Relaxed structures: F-43m VFeSb(110) on P42/nmc ZrO2(100)

3 cells of VFeSb(110) on 4 of ZrO2(100), with [1-1-2] along [010]; the film is strained by +4.7% and +2.3% in the plane and −3.4% along its normal. The learned potential PET-MAD placed the film on the substrate, for up to three pairs of terminations. DFT then relaxed up to 6 Å on each side of the interface, with the rest of the substrate held and the rest of the film rigid, and the same atoms of each slab alone.

The interface (33 Fe, 88 O, 33 Sb, 33 V and 44 Zr atoms), relaxed in r2SCAN+rVV10:
231
Lattice="7.1917 0 0 0 10.4024 0 0 0 53.76" pbc="T T F"
O 1.797 0.977 6.743
O 5.393 0.977 6.743
O 1.797 6.178 6.743
O 5.393 6.178 6.743
O 1.797 3.429 6.798
O 5.393 3.429 6.798
O 1.797 8.63 6.798
O 5.393 8.63 6.798
Zr 0 2.107 7.082
Zr 3.595 2.107 7.082
Zr 0 7.309 7.082
Zr 3.595 7.309 7.082
Zr 1.799 4.759 8.348
Zr 5.394 4.759 8.348
Zr 1.799 9.96 8.348
Zr 5.394 9.96 8.348
O 0.001 0.749 8.601
O 3.597 0.749 8.601
O 3.594 3.389 8.635
O 7.19 3.389 8.635
O 0.001 5.95 8.601
O 3.597 5.95 8.601
O 3.594 8.59 8.635
O 7.19 8.59 8.635
O 1.795 4.185 10.411
O 5.391 4.185 10.411
O 1.795 9.386 10.411
O 5.391 9.386 10.411
O 1.799 1.598 10.566
O 5.394 1.598 10.566
Zr 0.003 2.546 10.569
Zr 3.599 2.546 10.569
O 1.799 6.799 10.566
O 5.394 6.799 10.566
Zr 0.003 7.747 10.569
Zr 3.599 7.747 10.569
Zr 1.798 0 12.253
Zr 5.394 0 12.253
O 0 1.041 12.253
O 3.596 1.041 12.253
O 0 3.642 12.253
O 3.596 3.642 12.253
Zr 1.798 5.201 12.253
Zr 5.394 5.201 12.253
O 0 6.242 12.253
O 3.596 6.242 12.253
O 0 8.843 12.253
O 3.596 8.843 12.253
O 1.798 1.56 14.051
O 5.394 1.56 14.051
Zr 0 2.601 14.051
Zr 3.596 2.601 14.051
O 1.798 4.16 14.051
O 5.394 4.16 14.051
O 1.798 6.761 14.051
O 5.394 6.761 14.051
Zr 0 7.802 14.051
Zr 3.596 7.802 14.051
O 1.798 9.361 14.051
O 5.394 9.361 14.051
Zr 1.798 0 15.849
Zr 5.394 0 15.849
O 0 1.041 15.849
O 3.596 1.041 15.849
O 0 3.642 15.849
O 3.596 3.642 15.849
Zr 1.798 5.201 15.849
Zr 5.394 5.201 15.849
O 0 6.242 15.849
O 3.596 6.242 15.849
O 0 8.843 15.849
O 3.596 8.843 15.849
O 1.798 1.56 17.647
O 5.394 1.56 17.647
Zr 0 2.601 17.647
Zr 3.596 2.601 17.647
O 1.798 4.16 17.647
O 5.394 4.16 17.647
O 1.798 6.761 17.647
O 5.394 6.761 17.647
Zr 0 7.802 17.647
Zr 3.596 7.802 17.647
O 1.798 9.361 17.647
O 5.394 9.361 17.647
Zr 1.798 0 19.445
Zr 5.394 0 19.445
O 0 1.041 19.445
O 3.596 1.041 19.445
O 0 3.642 19.445
O 3.596 3.642 19.445
Zr 1.798 5.201 19.445
Zr 5.394 5.201 19.445
O 0 6.242 19.445
O 3.596 6.242 19.445
O 0 8.843 19.445
O 3.596 8.843 19.445
O 1.817 1.677 20.994
O 1.782 6.852 21.017
Zr 0.029 2.577 21.233
O 5.38 4.131 21.167
Zr 0.014 7.815 21.231
Zr 3.556 7.785 21.23
O 5.394 9.311 21.19
O 5.396 1.508 21.293
Zr 3.598 2.601 21.257
O 1.751 9.354 21.307
O 1.861 4.163 21.358
O 5.399 6.704 21.352
O 0.146 0.972 22.834
Zr 5.395 0.062 22.935
O 3.473 0.974 22.91
Zr 5.386 5.237 22.931
O 0.208 6.194 23.01
O 3.42 6.235 22.979
O 6.993 3.661 23.097
O 3.669 8.812 23.106
O 3.937 3.658 23.209
O 6.973 8.83 23.202
Zr 1.865 4.914 23.271
Zr 1.785 10.081 23.263
O 5.454 1.463 24.47
O 5.371 6.631 24.539
Zr 0.141 2.322 24.683
O 1.891 3.525 24.682
Zr 0.15 7.409 24.746
O 1.791 1.043 24.764
Zr 3.514 2.196 24.817
Zr 3.562 7.594 24.812
O 1.726 8.793 24.935
O 1.865 6.201 25.149
O 4.469 9.272 25.609
O 6.671 3.735 25.993
Fe 1.641 8.736 27.039
V 1.536 6.065 27.112
Sb 3.938 4.408 27.216
Fe 6.571 5.288 27.184
V 3.83 9.774 27.193
Sb 1.425 0.937 27.318
Fe 3.873 1.815 27.434
Sb 6.476 7.794 27.438
V 6.181 2.683 27.486
Sb 2.756 7.839 29.105
V 2.726 2.652 29.224
Fe 2.713 5.322 29.214
V 5.131 6.104 29.23
Fe 5.1 8.732 29.223
V 0.393 9.586 29.25
Sb 5.15 0.823 29.288
Fe 0.253 1.837 29.299
Sb 0.392 4.382 29.255
Fe 1.515 8.765 31.125
Sb 1.567 0.905 31.207
Fe 3.893 1.841 31.203
V 6.304 2.653 31.196
Sb 3.933 4.368 31.183
Fe 6.27 5.318 31.163
V 1.559 6.13 31.157
Sb 6.354 7.836 31.194
V 3.922 9.546 31.175
Sb 5.14 0.903 33.14
Fe 0.288 1.843 33.139
V 2.731 2.647 33.142
Sb 0.346 4.371 33.14
Fe 2.685 5.311 33.139
V 5.128 6.114 33.142
Sb 2.743 7.838 33.14
Fe 5.082 8.778 33.139
V 0.334 9.582 33.142
Sb 1.544 0.903 35.099
Fe 3.883 1.843 35.099
V 6.327 2.647 35.101
Sb 3.942 4.371 35.099
Fe 6.281 5.311 35.099
V 1.532 6.114 35.101
Sb 6.339 7.838 35.099
Fe 1.486 8.778 35.099
V 3.929 9.582 35.101
Sb 5.14 0.903 37.058
Fe 0.288 1.843 37.057
V 2.731 2.647 37.06
Sb 0.346 4.371 37.058
Fe 2.685 5.311 37.057
V 5.128 6.114 37.06
Sb 2.743 7.838 37.058
Fe 5.082 8.778 37.057
V 0.334 9.582 37.06
Sb 1.544 0.903 39.017
Fe 3.883 1.843 39.016
V 6.327 2.647 39.019
Sb 3.942 4.371 39.017
Fe 6.281 5.311 39.016
V 1.532 6.114 39.019
Sb 6.339 7.838 39.017
Fe 1.486 8.778 39.016
V 3.929 9.582 39.019
Sb 5.14 0.903 40.976
Fe 0.288 1.843 40.975
V 2.731 2.647 40.978
Sb 0.346 4.371 40.976
Fe 2.685 5.311 40.975
V 5.128 6.114 40.978
Sb 2.743 7.838 40.976
Fe 5.082 8.778 40.975
V 0.334 9.582 40.978
Fe 3.869 1.857 42.871
V 6.293 2.669 42.889
Fe 6.266 5.324 42.871
V 1.499 6.136 42.889
Fe 1.472 8.792 42.871
V 3.896 9.604 42.889
Sb 1.517 0.928 42.978
Sb 3.914 4.395 42.978
Sb 6.311 7.863 42.978
Sb 5.124 0.908 44.811
Sb 0.33 4.375 44.811
Sb 2.727 7.843 44.811
Fe 0.216 1.883 44.935
Fe 2.614 5.35 44.935
Fe 5.011 8.818 44.935
V 2.735 2.657 45.004
V 5.132 6.124 45.004
V 0.337 9.592 45.004
Fe 3.821 1.88 46.637
V 6.21 2.728 46.647
Fe 6.218 5.348 46.637
V 1.415 6.195 46.647
Fe 1.424 8.815 46.637
V 3.812 9.662 46.647
Sb 1.402 0.998 47.054
Sb 3.8 4.465 47.054
Sb 6.197 7.933 47.054

The strained slab of F-43m VFeSb(110) alone (33 Fe, 33 Sb and 33 V atoms), relaxed in r2SCAN+rVV10:
99
Lattice="7.1917 0 0 0 10.4024 0 0 0 33.6" pbc="T T F"
Sb 1.433 0.975 6.766
Sb 3.831 4.443 6.766
Sb 6.228 7.91 6.766
Fe 3.853 1.855 7.22
V 6.295 2.648 7.208
Fe 6.251 5.322 7.22
V 1.5 6.115 7.207
Fe 1.456 8.79 7.22
V 3.897 9.583 7.208
Fe 0.269 1.845 8.891
V 2.832 2.585 8.86
Fe 2.666 5.312 8.891
V 5.229 6.052 8.86
Fe 5.063 8.779 8.891
V 0.435 9.52 8.86
Sb 5.198 0.85 9.039
Sb 0.404 4.318 9.04
Sb 2.8 7.785 9.039
Sb 1.569 0.892 10.882
Sb 3.966 4.359 10.882
Sb 6.364 7.826 10.882
Fe 3.938 1.808 10.966
V 6.338 2.628 10.961
Fe 6.335 5.276 10.966
V 1.543 6.096 10.961
Fe 1.54 8.743 10.966
V 3.941 9.563 10.96
Sb 5.189 0.866 12.883
Fe 0.336 1.806 12.882
V 2.779 2.61 12.885
Sb 0.394 4.333 12.883
Fe 2.733 5.273 12.882
V 5.176 6.077 12.885
Sb 2.791 7.801 12.883
Fe 5.13 8.741 12.882
V 0.382 9.545 12.885
Sb 1.593 0.866 14.841
Fe 3.932 1.806 14.841
V 6.375 2.61 14.844
Sb 3.99 4.333 14.841
Fe 6.329 5.273 14.841
V 1.581 6.077 14.844
Sb 6.387 7.801 14.841
Fe 1.535 8.741 14.841
V 3.978 9.545 14.844
Sb 5.189 0.866 16.8
Fe 0.336 1.806 16.8
V 2.779 2.61 16.803
Sb 0.394 4.333 16.8
Fe 2.733 5.273 16.8
V 5.176 6.077 16.803
Sb 2.791 7.801 16.8
Fe 5.13 8.741 16.8
V 0.382 9.545 16.803
Sb 1.593 0.866 18.759
Fe 3.932 1.806 18.759
V 6.375 2.61 18.762
Sb 3.99 4.333 18.759
Fe 6.329 5.273 18.759
V 1.581 6.077 18.762
Sb 6.387 7.801 18.759
Fe 1.535 8.741 18.759
V 3.978 9.545 18.762
Sb 5.189 0.866 20.718
Fe 0.336 1.806 20.718
V 2.779 2.61 20.721
Sb 0.394 4.333 20.718
Fe 2.733 5.273 20.718
V 5.176 6.077 20.721
Sb 2.791 7.801 20.718
Fe 5.13 8.741 20.718
V 0.382 9.545 20.721
Fe 3.918 1.82 22.613
V 6.341 2.632 22.632
Fe 6.315 5.287 22.613
V 1.547 6.099 22.632
Fe 1.52 8.755 22.613
V 3.944 9.567 22.632
Sb 1.565 0.89 22.721
Sb 3.962 4.358 22.721
Sb 6.36 7.825 22.721
Sb 5.173 0.87 24.554
Sb 0.378 4.338 24.554
Sb 2.776 7.805 24.554
Fe 0.265 1.845 24.678
V 2.783 2.62 24.747
Fe 2.662 5.313 24.678
V 5.18 6.087 24.747
Fe 5.059 8.78 24.678
V 0.386 9.555 24.747
Fe 3.87 1.843 26.38
V 6.258 2.69 26.39
Fe 6.267 5.31 26.38
V 1.464 6.158 26.39
Fe 1.472 8.778 26.38
V 3.861 9.625 26.39
Sb 1.451 0.96 26.796
Sb 3.848 4.428 26.796
Sb 6.245 7.895 26.796
